Relaxed structures: P21/m HfTe3(10-1) on R-3m Bi2Te3(0001)

2 cells of HfTe3(10-1) on 5 of Bi2Te3(0001), with [010] along [10-10]; the film is strained by −0.4% and −3.2% in the plane and +0.9% along its normal. The learned potential PET-MAD placed the film on the substrate, for up to three pairs of terminations. DFT then relaxed up to 6 Å on each side of the interface, with the rest of the substrate held and the rest of the film rigid, and the same atoms of each slab alone.

The interface (30 Bi, 12 Hf and 81 Te atoms), relaxed in r2SCAN+rVV10:
123
Lattice="0 7.6092 0 -10.983 -3.8046 0 0 0 60.48" pbc="T T F"
Te -10.976 -3.8 7.45
Te -8.779 0.005 7.45
Te -4.386 0.005 7.45
Te -6.583 3.81 7.45
Te -2.189 3.81 7.45
Bi -8.78 -2.531 9.157
Bi -10.976 1.273 9.157
Bi -6.583 1.273 9.157
Bi -2.19 1.273 9.157
Bi -4.386 5.078 9.157
Te -10.979 -1.264 11.221
Te -6.586 -1.264 11.221
Te -8.783 2.54 11.221
Te -4.39 2.54 11.221
Te -2.193 6.345 11.221
Bi -8.786 0 13.258
Bi -4.393 0 13.258
Bi 0 0 13.258
Bi -6.59 3.805 13.258
Bi -2.197 3.805 13.258
Te -8.786 -2.536 14.977
Te -6.59 1.268 14.977
Te -2.197 1.268 14.977
Te -4.393 5.073 14.977
Te 0 5.073 14.977
Te -6.59 -1.268 17.989
Te -8.786 2.536 17.989
Te -4.393 2.536 17.989
Te 0 2.536 17.989
Te -2.197 6.341 17.989
Bi -8.786 0 19.708
Bi -4.393 0 19.708
Bi 0 0 19.708
Bi -6.59 3.805 19.708
Bi -2.197 3.805 19.708
Te -8.786 -2.536 21.747
Te -6.59 1.268 21.747
Te -2.197 1.268 21.747
Te -4.393 5.073 21.747
Te 0 5.073 21.747
Bi -6.59 -1.268 23.785
Bi -8.786 2.536 23.785
Bi -4.393 2.536 23.785
Bi 0 2.536 23.785
Bi -2.197 6.341 23.785
Te -8.786 0 25.504
Te -4.393 0 25.504
Te 0 0 25.504
Te -6.59 3.805 25.504
Te -2.197 3.805 25.504
Te -8.786 -2.536 28.516
Te -6.59 1.268 28.516
Te -2.197 1.268 28.516
Te -4.393 5.073 28.516
Te 0 5.073 28.516
Bi -6.59 -1.268 30.235
Bi -8.786 2.536 30.235
Bi -4.393 2.536 30.235
Bi 0 2.536 30.235
Bi -2.197 6.341 30.235
Te -8.782 0.005 32.284
Te -4.387 -0.02 32.265
Te -6.585 3.81 32.269
Te -2.194 3.801 32.29
Te -0.007 7.59 32.259
Bi -8.787 -2.539 34.293
Bi -6.564 1.236 34.312
Bi -10.98 1.252 34.322
Bi -2.198 1.282 34.317
Bi -4.413 5.044 34.333
Te -6.623 -1.284 36.012
Te -8.741 2.522 35.994
Te -0.014 2.52 36.036
Te -2.2 6.33 36.038
Te -4.366 2.514 36.062
Te -2.111 0.52 39.237
Te -5.992 0.551 39.217
Te -5.996 4.341 39.21
Te -2.118 4.353 39.221
Te -9.045 -1.364 39.465
Te -9.179 2.441 39.488
Hf -4.107 2.441 40.24
Hf -4.125 -1.365 40.256
Hf -8.122 0.54 41.47
Hf -8.123 4.344 41.47
Te -10.268 -1.363 41.961
Te -2.753 0.548 41.974
Te -10.246 2.44 42.032
Te -2.749 4.346 41.966
Te -6.147 -1.362 42.436
Te -6.14 2.444 42.423
Te -8.314 0.541 44.627
Te -8.314 4.345 44.627
Te -4.179 0.523 44.898
Te -0.55 2.434 44.891
Te -4.179 4.328 44.898
Te -0.55 6.239 44.891
Hf -6.295 -1.361 45.523
Hf -6.295 2.444 45.523
Hf -10.548 -3.264 46.879
Hf -10.548 0.541 46.879
Te -5.315 0.555 47.508
Te -1.679 2.463 47.504
Te -5.315 4.36 47.508
Te -1.679 6.268 47.504
Te -8.529 -1.361 47.775
Te -8.529 2.444 47.775
Te -10.655 -3.254 49.92
Te -10.655 0.55 49.92
Te -3.011 2.451 50.274
Te -3.011 6.256 50.274
Te -6.502 0.553 50.392
Te -6.502 4.358 50.392
Hf -8.668 -1.352 50.887
Hf -8.668 2.453 50.887
Hf -1.719 0.547 52.057
Hf -1.719 4.351 52.057
Te -7.768 0.552 52.891
Te -7.768 4.357 52.891
Te -10.807 -1.358 53.118
Te -10.807 2.446 53.118
Te -3.662 2.446 53.097
Te -3.662 6.251 53.097

The strained slab of P21/m HfTe3(10-1) alone (12 Hf and 36 Te atoms), relaxed in r2SCAN+rVV10:
48
Lattice="0 7.6092 0 -10.983 -3.8046 0 0 0 26.88" pbc="T T F"
Te -5.909 0.544 6.419
Te -5.909 4.348 6.419
Te -2.062 0.543 6.526
Te -2.062 4.347 6.526
Te -8.955 -1.357 6.711
Te -8.955 2.448 6.711
Hf -4.069 -1.36 7.521
Hf -4.069 2.445 7.521
Hf -8.036 0.545 8.714
Hf -8.036 4.349 8.714
Te -10.187 -1.359 9.201
Te -2.69 0.545 9.246
Te -10.187 2.446 9.201
Te -2.69 4.349 9.246
Te -6.073 -1.355 9.688
Te -6.073 2.449 9.688
Te -8.238 0.545 11.871
Te -8.238 4.35 11.871
Te -4.103 0.528 12.142
Te -0.474 2.439 12.136
Te -4.103 4.332 12.142
Te -0.474 6.243 12.136
Hf -6.218 -1.356 12.768
Hf -6.218 2.448 12.768
Hf -10.471 -3.259 14.124
Hf -10.471 0.545 14.124
Te -1.603 2.468 14.748
Te -1.603 6.273 14.748
Te -5.239 0.56 14.752
Te -5.239 4.364 14.752
Te -8.453 -1.356 15.02
Te -8.453 2.448 15.02
Te -10.578 -3.25 17.165
Te -10.578 0.555 17.165
Te -2.935 2.456 17.518
Te -2.935 6.261 17.518
Te -6.426 0.558 17.636
Te -6.426 4.362 17.636
Hf -8.592 -1.348 18.131
Hf -8.592 2.457 18.131
Hf -1.643 0.551 19.301
Hf -1.643 4.356 19.301
Te -7.691 0.557 20.135
Te -7.691 4.361 20.135
Te -3.586 2.451 20.341
Te -3.586 6.256 20.341
Te -10.731 -1.354 20.363
Te -10.731 2.451 20.363

The interface (30 Bi, 12 Hf and 81 Te atoms), relaxed in r2SCAN+rVV10:
123
Lattice="0 7.6092 0 -10.983 -3.8046 0 0 0 64" pbc="T T F"
Te -10.976 -3.8 7.153
Te -8.779 0.005 7.153
Te -4.386 0.005 7.153
Te -6.583 3.81 7.153
Te -2.189 3.81 7.153
Bi -8.78 -2.531 8.86
Bi -10.976 1.273 8.86
Bi -6.583 1.273 8.86
Bi -2.19 1.273 8.86
Bi -4.386 5.078 8.86
Te -10.979 -1.264 10.925
Te -6.586 -1.264 10.925
Te -8.783 2.54 10.925
Te -4.39 2.54 10.925
Te -2.193 6.345 10.925
Bi -8.786 0 12.961
Bi -4.393 0 12.961
Bi 0 0 12.961
Bi -6.59 3.805 12.961
Bi -2.197 3.805 12.961
Te -8.786 -2.536 14.68
Te -6.59 1.268 14.68
Te -2.197 1.268 14.68
Te -4.393 5.073 14.68
Te 0 5.073 14.68
Te -6.59 -1.268 17.692
Te -8.786 2.536 17.692
Te -4.393 2.536 17.692
Te 0 2.536 17.692
Te -2.197 6.341 17.692
Bi -8.786 0 19.411
Bi -4.393 0 19.411
Bi 0 0 19.411
Bi -6.59 3.805 19.411
Bi -2.197 3.805 19.411
Te -8.786 -2.536 21.45
Te -6.59 1.268 21.45
Te -2.197 1.268 21.45
Te -4.393 5.073 21.45
Te 0 5.073 21.45
Bi -6.59 -1.268 23.488
Bi -8.786 2.536 23.488
Bi -4.393 2.536 23.488
Bi 0 2.536 23.488
Bi -2.197 6.341 23.488
Te -8.786 0 25.207
Te -4.393 0 25.207
Te 0 0 25.207
Te -6.59 3.805 25.207
Te -2.197 3.805 25.207
Te -8.786 -2.536 28.22
Te -6.59 1.268 28.22
Te -2.197 1.268 28.22
Te -4.393 5.073 28.22
Te 0 5.073 28.22
Bi -6.59 -1.268 29.939
Bi -8.786 2.536 29.939
Bi -4.393 2.536 29.939
Bi 0 2.536 29.939
Bi -2.197 6.341 29.939
Te -8.784 -0.002 31.985
Te -4.416 -0.02 31.968
Te -10.965 3.783 31.972
Te -6.592 3.801 31.985
Te -2.192 3.792 31.977
Bi -8.801 -2.536 34.026
Bi -2.201 1.231 34.009
Bi -6.577 1.272 34.027
Bi -4.356 5.041 34.012
Bi -0.031 5.041 34.019
Te -6.55 -1.28 35.72
Te -8.807 2.539 35.74
Te -4.349 2.5 35.725
Te -0.056 2.492 35.72
Te -2.194 6.316 35.739
Te -8.555 -0.476 38.34
Te -6.883 3.317 38.444
Hf -7.846 -2.371 40.476
Hf -7.836 1.432 40.481
Te -9.976 3.342 40.642
Te -10.052 -0.454 40.709
Te -5.766 -0.462 41.036
Te -5.626 3.356 40.996
Te -8.04 -2.369 43.425
Te -8.04 1.436 43.427
Te -3.997 1.459 43.547
Te -4 5.207 43.543
Te -0.271 7.149 43.521
Te -0.26 3.346 43.626
Hf -6.031 -0.471 44.248
Hf -6.086 3.334 44.35
Hf -10.217 -2.362 45.577
Hf -10.217 1.442 45.577
Te -4.985 1.428 46.206
Te -1.349 3.324 46.202
Te -4.985 5.232 46.206
Te -1.349 7.129 46.202
Te -8.199 -0.461 46.474
Te -8.199 3.344 46.474
Te -10.374 -2.362 48.766
Te -10.374 1.442 48.766
Te -2.61 -0.451 49.03
Te -6.239 1.46 49.037
Te -2.61 3.353 49.03
Te -6.239 5.264 49.037
Hf -8.355 -0.461 49.663
Hf -8.355 3.344 49.663
Hf -1.566 1.447 50.978
Hf -1.566 5.252 50.978
Te -7.388 -2.363 51.689
Te -3.644 -0.455 51.651
Te -7.388 1.442 51.689
Te -3.644 3.349 51.651
Te -10.508 -0.457 51.801
Te -10.508 3.348 51.801
Te -1.81 1.445 54.054
Te -1.81 5.249 54.054
Te -8.537 -2.365 54.55
Te -8.537 1.44 54.55
Hf -10.732 -0.459 54.746
Hf -10.732 3.345 54.746
Te -10.234 -2.362 56.895
Te -10.234 1.442 56.895

The strained slab of P21/m HfTe3(10-1) alone (12 Hf and 36 Te atoms), relaxed in r2SCAN+rVV10:
48
Lattice="0 7.6092 0 -10.983 -3.8046 0 0 0 32" pbc="T T F"
Te -8.574 -0.478 6.705
Te -6.845 3.325 6.814
Hf -7.822 -2.379 8.838
Hf -7.824 1.424 8.839
Te -10.027 -0.477 9.073
Te -9.948 3.329 9.062
Te -5.599 3.33 9.313
Te -5.76 -0.476 9.445
Te -7.996 -2.382 11.808
Te -7.997 1.427 11.808
Te -3.972 1.458 11.929
Te -3.974 5.19 11.926
Te -0.23 7.14 11.925
Te -0.197 3.337 12.028
Hf -5.992 -0.48 12.646
Hf -6.053 3.324 12.764
Hf -10.165 -2.372 13.977
Hf -10.165 1.433 13.977
Te -4.933 1.418 14.606
Te -1.297 3.314 14.602
Te -4.933 5.223 14.606
Te -1.297 7.119 14.602
Te -8.147 -0.471 14.874
Te -8.147 3.334 14.874
Te -10.322 -2.372 17.166
Te -10.322 1.433 17.166
Te -2.558 -0.461 17.43
Te -6.187 1.45 17.437
Te -2.558 3.344 17.43
Te -6.187 5.255 17.437
Hf -8.303 -0.47 18.063
Hf -8.303 3.334 18.063
Hf -1.514 1.438 19.378
Hf -1.514 5.242 19.378
Te -7.337 -2.373 20.089
Te -3.592 -0.465 20.051
Te -7.337 1.432 20.089
Te -3.592 3.34 20.051
Te -10.456 -0.466 20.202
Te -10.456 3.338 20.202
Te -1.758 1.435 22.454
Te -1.758 5.239 22.454
Te -8.485 -2.375 22.95
Te -8.485 1.43 22.95
Hf -10.68 -0.469 23.146
Hf -10.68 3.335 23.146
Te -10.182 -2.372 25.295
Te -10.182 1.433 25.295
